Relaxed surfaces of CaSb2La2 (I4/mmm)

Miller indices refer to the conventional cell with roughly a = 4.6 Å, c = 19.1 Å. A slab's termination, or an adsorbate's site, needn't be the most stable one. Unless it was free, the lattice is the bulk crystal's, which may come from another functional.

A (001) slab (2 Ca, 4 La and 4 Sb atoms), relaxed in r2SCAN+rVV10 with the first 3 atoms held:
10
Lattice="4.563 0 0 0 4.563 0 0 0 31.2233" pbc="T T F"
La 0 0 14.093
Sb 2.282 2.282 14.068
Ca 2.282 2.282 17.131
Ca 0 0 7.873
Sb 0 0 10.885
La 2.282 2.282 10.87
La 0 0 20.248
Sb 2.282 2.282 20.198
La 2.282 2.282 23.394
Sb 0 0 23.487

A (001) slab (4 Ca, 8 La and 8 Sb atoms), relaxed in r2SCAN+rVV10:
20
Lattice="4.563 0 0 0 9.126 0 0 0 34.2612" pbc="T T F"
Ca 0 0 7.938
Sb 0 4.563 10.681
Sb 0 0 10.931
La 2.282 2.295 10.885
La 2.282 6.831 10.885
La 0 4.563 13.972
La 0 0 14.129
Sb 2.282 2.285 14.073
Sb 2.282 6.841 14.073
Ca 2.282 2.351 17.131
Ca 2.282 6.775 17.131
La 0 0 20.133
Sb 2.282 2.285 20.188
Sb 2.282 6.841 20.188
La 0 4.563 20.289
Sb 0 0 23.33
La 2.282 2.295 23.377
La 2.282 6.831 23.377
Sb 0 4.563 23.58
Ca 0 0 26.323

A (110) slab (5 Ca, 10 La and 10 Sb atoms), relaxed in r2SCAN+rVV10:
25
Lattice="6.4531 0 0 -3.2265 9.3106 0 0 0 28.5462" pbc="T T F"
Sb 0 3.008 7.701
Sb 3.227 6.302 7.701
La 3.227 3.144 7.952
La 0 6.166 7.952
Ca 0 0 8.431
La 0 3.047 11.054
Sb 3.227 3.062 11.056
Sb 0 6.249 11.056
La 3.227 6.264 11.054
Ca 3.227 0 11.237
Ca 0 0 14.273
Sb 0 3.055 14.273
La 3.227 3.056 14.273
La 0 6.255 14.273
Sb 3.227 6.255 14.273
Ca 3.227 0 17.309
La 0 3.047 17.492
Sb 3.227 3.062 17.49
Sb 0 6.249 17.49
La 3.227 6.264 17.492
Ca 0 0 20.115
La 3.227 3.144 20.594
La 0 6.166 20.594
Sb 0 3.008 20.846
Sb 3.227 6.302 20.846

A (112) slab (5 Ca, 10 La and 10 Sb atoms), relaxed in r2SCAN+rVV10 with the first 8 atoms held:
25
Lattice="6.4531 0 0 0 9.8538 0 0 0 29.8886" pbc="T T F"
Sb 0 4.847 12.914
La 3.227 4.87 12.923
Ca 0 7.741 13.917
Sb 0 0.781 14.92
La 3.227 0.757 14.912
La 0 3.814 15.971
Sb 3.227 3.79 15.963
Ca 3.227 6.684 16.966
Sb 0 2.783 8.617
Ca 0 9.605 8.836
La 3.227 2.936 8.961
Sb 3.227 5.959 9.703
La 0 5.705 9.94
Ca 3.227 8.58 11.303
Sb 3.227 1.784 11.836
La 0 1.849 11.898
La 0 9.596 17.957
Sb 3.227 9.597 17.958
La 3.227 2.757 19.042
Sb 0 2.8 19.088
Ca 0 5.857 19.459
La 3.227 8.599 20.923
Sb 0 8.404 21.131
La 0 1.56 21.945
Sb 3.227 1.652 22.096

A (114) slab (6 Ca, 12 La and 12 Sb atoms), relaxed in r2SCAN+rVV10 with the first 14 atoms held:
30
Lattice="6.4531 0 0 3.2265 11.3283 0 0 0 30.7421" pbc="T T F"
Sb 3.227 10.949 12.3
La 6.453 10.97 12.315
Sb 3.227 6.494 13.138
La 6.453 6.473 13.124
Ca 6.453 2.138 14.045
La 3.227 9.132 14.966
Sb 6.453 9.111 14.952
La 3.227 4.635 15.776
Sb 6.453 4.656 15.79
Ca 3.227 0.3 16.697
Sb 3.227 7.273 17.604
La 6.453 7.294 17.618
Sb 3.227 2.818 18.442
La 6.453 2.797 18.427
Sb 3.227 10.108 7.746
La 6.453 10.231 7.965
Sb 3.227 1.605 9.528
Ca 6.453 5.33 9.57
La 6.453 1.285 9.665
Sb 6.453 8.275 10.386
La 3.227 8.358 10.477
Ca 3.227 3.73 11.738
Ca 3.227 10.037 19.004
La 3.227 5.409 20.265
Sb 6.453 5.492 20.356
La 3.227 1.153 21.077
Sb 6.453 0.834 21.214
Ca 6.453 8.437 21.172
La 6.453 3.536 22.777
Sb 3.227 3.659 22.996
